Relaxed crystal structures

NaLi3GeO4 (I41/a), relaxed in r2SCAN:
{"group": "I4_1/a", "origin": 2, "cell": {"a": 11.019, "c": 12.714}, "sites": [["Na", "16f", 0.227, 0.011, 0.4079], ["Li", "16f", 0.0088, 0.1053, 0.3186], ["Li", "16f", 0.0219, 0.0932, 0.0563], ["Li", "16f", 0.0285, 0.0873, 0.5635], ["Ge", "16f", 0.0333, 0.0743, 0.8072], ["O", "16f", 0.0529, 0.4022, 0.9215], ["O", "16f", 0.0608, 0.421, 0.6955], ["O", "16f", 0.082, 0.4218, 0.1842], ["O", "16f", 0.0861, 0.4147, 0.4483]]}

Li3AlGeO5 (Pna21), relaxed in r2SCAN:
{"group": "Pna2_1", "cell": {"a": 5.381, "b": 15.742, "c": 4.874}, "sites": [["Li", "4a", 0.1607, 0.0036, -0.0026], ["Li", "4a", 0.1652, 0.1987, 0], ["Ge", "4a", 0.1605, 0.4029, -0.0039], ["Li", "4a", 0.1798, 0.5991, 0], ["Al", "4a", 0.1737, 0.7983, 0.0006], ["O", "4a", 0.183, -0.0072, 0.3938], ["O", "4a", 0.1397, 0.2113, 0.4052], ["O", "4a", 0.1876, 0.3909, 0.3608], ["O", "4a", 0.147, 0.6031, 0.3976], ["O", "4a", 0.185, 0.8094, 0.3647]]}

Li2SrGeO4 (P3121), relaxed in r2SCAN:
{"group": "P3_121", "cell": {"a": 5.115, "c": 12.642}, "sites": [["Li", "6c", 0.0692, 0.4127, 0.4205], ["Sr", "3a", 0.415, 0, "1/3"], ["Ge", "3b", 0.2824, 0, "5/6"], ["O", "6c", 0.0455, 0.5071, 0.055], ["O", "6c", 0.0833, 0.761, 0.4978]]}

Li10Sr5Ge4SiO20 (I-4), relaxed in r2SCAN:
{"group": "I-4", "cell": {"a": 11.729, "c": 6.745}, "sites": [["Si", "2a", 0, 0, 0], ["Ge", "8g", 0.4001, 0.8, 0.0017], ["Sr", "2b", 0, 0, 0.5], ["Sr", "8g", 0.3993, 0.7987, 0.4995], ["Li", "2c", 0, 0.5, 0.25], ["Li", "2d", 0, 0.5, 0.75], ["Li", "8g", 0.0979, 0.1984, 0.2467], ["Li", "8g", 0.0994, 0.1978, 0.7528], ["O", "8g", 0.1092, 0.0365, 0.1404], ["O", "8g", 0.5165, 0.8374, 0.1541], ["O", "8g", 0.2847, 0.7601, 0.1546], ["O", "8g", 0.3612, 0.9166, 0.8509], ["O", "8g", 0.4386, 0.684, 0.8498]]}

Li10Ba5Ge4SiO20 (I-4), relaxed in r2SCAN:
{"group": "I-4", "cell": {"a": 12.014, "c": 7.131}, "sites": [["Si", "2a", 0, 0, 0], ["Ge", "8g", 0.4005, 0.7996, 0.0013], ["Ba", "2b", 0, 0, 0.5], ["Ba", "8g", 0.3995, 0.7985, 0.4995], ["Li", "2c", 0, 0.5, 0.25], ["Li", "2d", 0, 0.5, 0.75], ["Li", "8g", 0.0978, 0.1985, 0.2467], ["Li", "8g", 0.0996, 0.1977, 0.7527], ["O", "8g", 0.1054, 0.0349, 0.1367], ["O", "8g", 0.5126, 0.8357, 0.1502], ["O", "8g", 0.2892, 0.7609, 0.1501], ["O", "8g", 0.363, 0.912, 0.8542], ["O", "8g", 0.4375, 0.6881, 0.8519]]}

Li10Sr5Ge4SiO20 (P1), relaxed in r2SCAN:
{"group": "P1", "cell": {"a": 5.16, "b": 5.061, "c": 21.038, "alpha": 85.09, "beta": 89.77, "gamma": 120.62}, "sites": [["Ge", "1a", 0.282, 0, 0], ["Si", "1a", 0.963, 0.1801, 0.2003], ["Ge", "1a", 0.638, 0.5206, 0.3991], ["Ge", "1a", 0.1369, 0.6966, 0.602], ["Ge", "1a", 0.7046, 0.848, 0.8011], ["Sr", "1a", 0.5624, 0.534, 0.1013], ["Sr", "1a", 0.36, 0.854, 0.2986], ["Sr", "1a", 0.8887, 0.1648, 0.5002], ["Sr", "1a", 0.4184, 0.2702, 0.7007], ["Sr", "1a", 0.9929, 0.4258, 0.9016], ["Li", "1a", 0.9283, 0.3227, 0.0506], ["Li", "1a", 0.6397, 0.7231, 0.9515], ["Li", "1a", 0.6153, 0.4702, 0.2458], ["Li", "1a", 0.3107, 0.8534, 0.1534], ["Li", "1a", 0.3183, 0.8456, 0.4481], ["Li", "1a", 1, 0.2369, 0.3503], ["Li", "1a", 0.7694, -0.0268, 0.6505], ["Li", "1a", 0.4602, 0.373, 0.5526], ["Li", "1a", 0.3469, 0.134, 0.8498], ["Li", "1a", 0.0626, 0.562, 0.7523], ["O", "1a", 0.4934, 0.0123, 0.0665], ["O", "1a", 0.4694, 0.9941, 0.9305], ["O", "1a", 0.2516, 0.3345, 0.9964], ["O", "1a", 0.9165, 0.673, 0.0065], ["O", "1a", 0.9102, 0.3217, 0.2632], ["O", "1a", 0.02, 0.4213, 0.1373], ["O", "1a", 0.6575, 0.8383, 0.1977], ["O", "1a", 0.2591, 0.1362, 0.2025], ["O", "1a", 0.4421, 0.2625, 0.4669], ["O", "1a", 0.4306, 0.3733, 0.3316], ["O", "1a", 1.0024, 0.568, 0.3973], ["O", "1a", 0.6778, 0.8877, 0.401], ["O", "1a", 0.3278, 0.702, 0.6715], ["O", "1a", 0.3381, 0.6837, 0.5354], ["O", "1a", 0.0974, 0.0229, 0.5958], ["O", "1a", 0.7718, 0.3622, 0.6057], ["O", "1a", 0.9051, 0.8594, 0.8695], ["O", "1a", 0.8961, 0.8367, 0.7328], ["O", "1a", 0.6781, 0.1834, 0.7919], ["O", "1a", 0.3425, 0.5128, 0.8102]]}
